Relaxed structures: Pm-3m SrTl(100) on Pnnm PtO2(110)

5 cells of SrTl(100) on 4 of PtO2(110), with [02-1] along [1-12]; the film is strained by +0.1% and −1.1% in the plane and +0.5% along its normal. The learned potential PET-MAD placed the film on the substrate, for up to three pairs of terminations. DFT then relaxed up to 6 Å on each side of the interface, with the rest of the substrate held and the rest of the film rigid, and the same atoms of each slab alone.

The interface (112 O, 56 Pt, 15 Sr and 15 Tl atoms), relaxed in r2SCAN+rVV10:
198
Lattice="6.3087 6.3826 0 -6.3087 6.3826 0 0 0 48" pbc="T T F"
O -0.003 3.169 7.346
O -3.157 9.551 7.346
O -0.003 9.551 7.346
O 3.151 9.551 7.346
O -4.733 5.237 8.267
O -1.579 5.237 8.267
O 1.576 5.237 8.267
O 4.73 5.237 8.267
Pt -0.003 0.066 8.543
Pt -1.58 3.268 8.544
Pt 1.574 3.268 8.544
Pt -3.157 6.448 8.543
Pt -0.003 6.449 8.543
Pt 3.151 6.448 8.543
Pt -1.58 9.65 8.544
Pt 1.574 9.65 8.544
O -4.735 7.67 8.552
O -1.58 7.67 8.552
O 1.574 7.67 8.552
O 4.728 7.67 8.552
O -3.157 3.429 9.8
O -0.003 3.429 9.8
O 3.152 3.429 9.8
O -0.003 9.811 9.8
O -3.154 6.037 10.538
O 0 6.037 10.538
O 3.154 6.037 10.538
O 0 12.42 10.538
O -1.578 1.908 11.433
O 1.577 1.908 11.433
O -1.578 8.29 11.433
O 1.577 8.29 11.433
Pt -0.001 3.126 11.754
Pt -4.732 6.321 11.755
Pt -1.578 6.321 11.755
Pt 1.577 6.321 11.755
Pt 4.731 6.321 11.755
Pt -3.155 9.508 11.754
Pt -0.001 9.508 11.754
Pt 3.153 9.508 11.754
O -1.579 4.341 12.062
O 1.576 4.341 12.062
O -1.579 10.723 12.062
O 1.576 10.723 12.062
O 0 0.242 12.967
O -3.154 6.625 12.967
O 0 6.625 12.967
O 3.154 6.625 12.967
O 0 2.8 13.736
O -3.154 9.182 13.736
O 0 9.182 13.736
O 3.154 9.182 13.736
O -4.731 5.104 14.628
O -1.577 5.104 14.628
O 1.577 5.104 14.628
O 4.731 5.104 14.628
Pt -1.577 3.125 14.947
Pt 1.577 3.125 14.947
Pt -3.154 6.316 14.947
Pt 0 6.316 14.947
Pt 3.154 6.316 14.947
Pt -1.577 9.508 14.947
Pt 1.577 9.508 14.947
Pt 0 12.699 14.947
O -4.731 7.529 15.266
O -1.577 7.529 15.266
O 1.577 7.529 15.266
O 4.731 7.529 15.266
O -3.154 3.45 16.158
O 0 3.45 16.158
O 3.154 3.45 16.158
O 0 9.833 16.158
O -3.154 6.008 16.927
O 0 6.008 16.927
O 3.154 6.008 16.927
O 0 12.39 16.927
O -1.577 1.929 17.819
O 1.577 1.929 17.819
O -1.577 8.312 17.819
O 1.577 8.312 17.819
Pt 0 3.142 18.138
Pt -4.731 6.333 18.138
Pt -1.577 6.333 18.138
Pt 1.577 6.333 18.138
Pt 4.732 6.333 18.138
Pt -3.154 9.524 18.138
Pt 0 9.524 18.138
Pt 3.154 9.524 18.138
O -1.577 4.354 18.457
O 1.577 4.354 18.457
O -1.577 10.737 18.457
O 1.577 10.737 18.457
O 0 0.276 19.349
O -3.154 6.658 19.349
O 0 6.658 19.349
O 3.154 6.658 19.349
O 0 2.833 20.119
O -3.154 9.215 20.119
O 0 9.216 20.119
O 3.154 9.216 20.119
O -4.731 5.137 21.011
O -1.577 5.137 21.011
O 1.577 5.137 21.011
O 4.731 5.137 21.011
Pt -1.577 3.158 21.33
Pt 1.577 3.158 21.33
Pt -3.154 6.349 21.33
Pt 0 6.349 21.33
Pt 3.154 6.349 21.33
Pt -1.577 9.541 21.33
Pt 1.577 9.541 21.33
Pt 0 12.732 21.33
O -4.731 7.562 21.648
O -1.577 7.562 21.648
O 1.577 7.562 21.648
O 4.731 7.562 21.648
O -3.154 3.483 22.541
O 0 3.483 22.541
O 3.154 3.483 22.541
O 0 9.866 22.541
O -3.154 6.041 23.31
O 0 6.041 23.31
O 3.154 6.041 23.31
O 0 12.423 23.31
O -1.583 1.963 24.2
O 1.575 1.962 24.201
O -1.575 8.339 24.206
O 1.577 8.342 24.201
Pt -0.005 3.169 24.541
Pt -4.727 6.363 24.49
Pt -1.573 6.361 24.508
Pt 1.573 6.364 24.5
Pt 4.725 6.364 24.485
Pt -3.159 9.549 24.533
Pt 0.004 9.554 24.527
Pt 3.152 9.553 24.54
O -1.577 10.766 24.841
O -1.579 4.385 24.883
O 1.575 4.385 24.883
O 1.577 10.771 24.857
O 0.001 0.265 25.64
O -3.155 6.588 25.687
O 0.004 6.585 25.706
O 3.147 6.61 25.669
O -3.161 9.177 26.527
O 0.012 9.234 26.527
O 3.142 9.21 26.549
O -0.026 2.799 26.552
O 4.675 5.16 27.415
O -4.759 5.162 27.558
O -1.574 5.162 27.669
Pt -1.58 9.581 27.713
Pt -1.591 3.144 27.768
Pt 1.56 3.064 27.772
O 1.556 5.093 27.754
Pt 6.229 6.355 27.824
Pt 1.565 9.55 27.769
Pt 3.127 6.306 27.923
Pt -3.181 6.356 27.961
Pt 0.006 6.352 28.033
O -4.795 7.518 28.314
O -1.575 7.595 28.281
O 4.68 7.564 28.291
O 1.593 7.581 28.41
O -3.107 9.608 29.038
O -0.001 9.826 29.042
O -0.026 3.306 29.097
O -3.192 3.416 29.103
Sr -5.21 5.398 30.139
Sr -1.628 4.862 30.208
Sr 1.767 4.525 30.255
Sr 3.264 7.793 30.374
Sr -1.325 8.5 30.469
Tl -0.48 2.086 32.612
Tl 4.503 4.997 32.641
Tl 0.571 6.457 32.734
Tl -3.476 7.342 32.768
Tl 1.64 9.891 32.872
Sr -1.941 4.824 34.499
Sr 1.812 3.683 34.55
Sr 3.123 7.437 34.641
Sr -0.85 8.723 34.685
Sr -5.773 6.108 34.758
Tl -0.731 2.322 36.567
Tl 4.316 4.875 36.567
Tl 0.531 6.151 36.567
Tl -3.254 7.428 36.567
Tl 1.792 9.981 36.567
Sr 1.795 3.597 38.53
Sr -1.991 4.874 38.53
Sr -5.776 6.15 38.53
Sr 3.056 7.427 38.53
Sr -0.729 8.703 38.53
Tl -0.723 2.318 40.504
Tl 4.324 4.871 40.504
Tl 0.539 6.147 40.504
Tl -3.247 7.424 40.504
Tl 1.8 9.977 40.504

The strained slab of Pm-3m SrTl(100) alone (15 Sr and 15 Tl atoms), relaxed in r2SCAN+rVV10:
30
Lattice="6.3087 6.3826 0 -6.3087 6.3826 0 0 0 24" pbc="T T F"
Sr 1.793 3.56 7.136
Sr -1.988 4.835 7.146
Sr -5.776 6.107 7.129
Sr 3.055 7.393 7.133
Sr -0.734 8.661 7.142
Tl -0.726 2.273 8.96
Tl 4.316 4.841 8.957
Tl 0.539 6.113 8.965
Tl -3.262 7.388 8.962
Tl 1.791 9.942 8.962
Sr 1.793 3.559 11.057
Sr -1.991 4.834 11.055
Sr -5.779 6.109 11.057
Sr 3.055 7.39 11.057
Sr -0.734 8.664 11.056
Tl -0.732 2.282 13.094
Tl 4.314 4.835 13.094
Tl 0.529 6.112 13.094
Tl -3.256 7.388 13.094
Tl 1.791 9.941 13.094
Sr 1.793 3.558 15.058
Sr -1.992 4.834 15.058
Sr -5.777 6.111 15.058
Sr 3.055 7.387 15.058
Sr -0.73 8.664 15.058
Tl -0.725 2.278 17.031
Tl 4.322 4.831 17.031
Tl 0.537 6.108 17.031
Tl -3.248 7.384 17.031
Tl 1.799 9.937 17.031
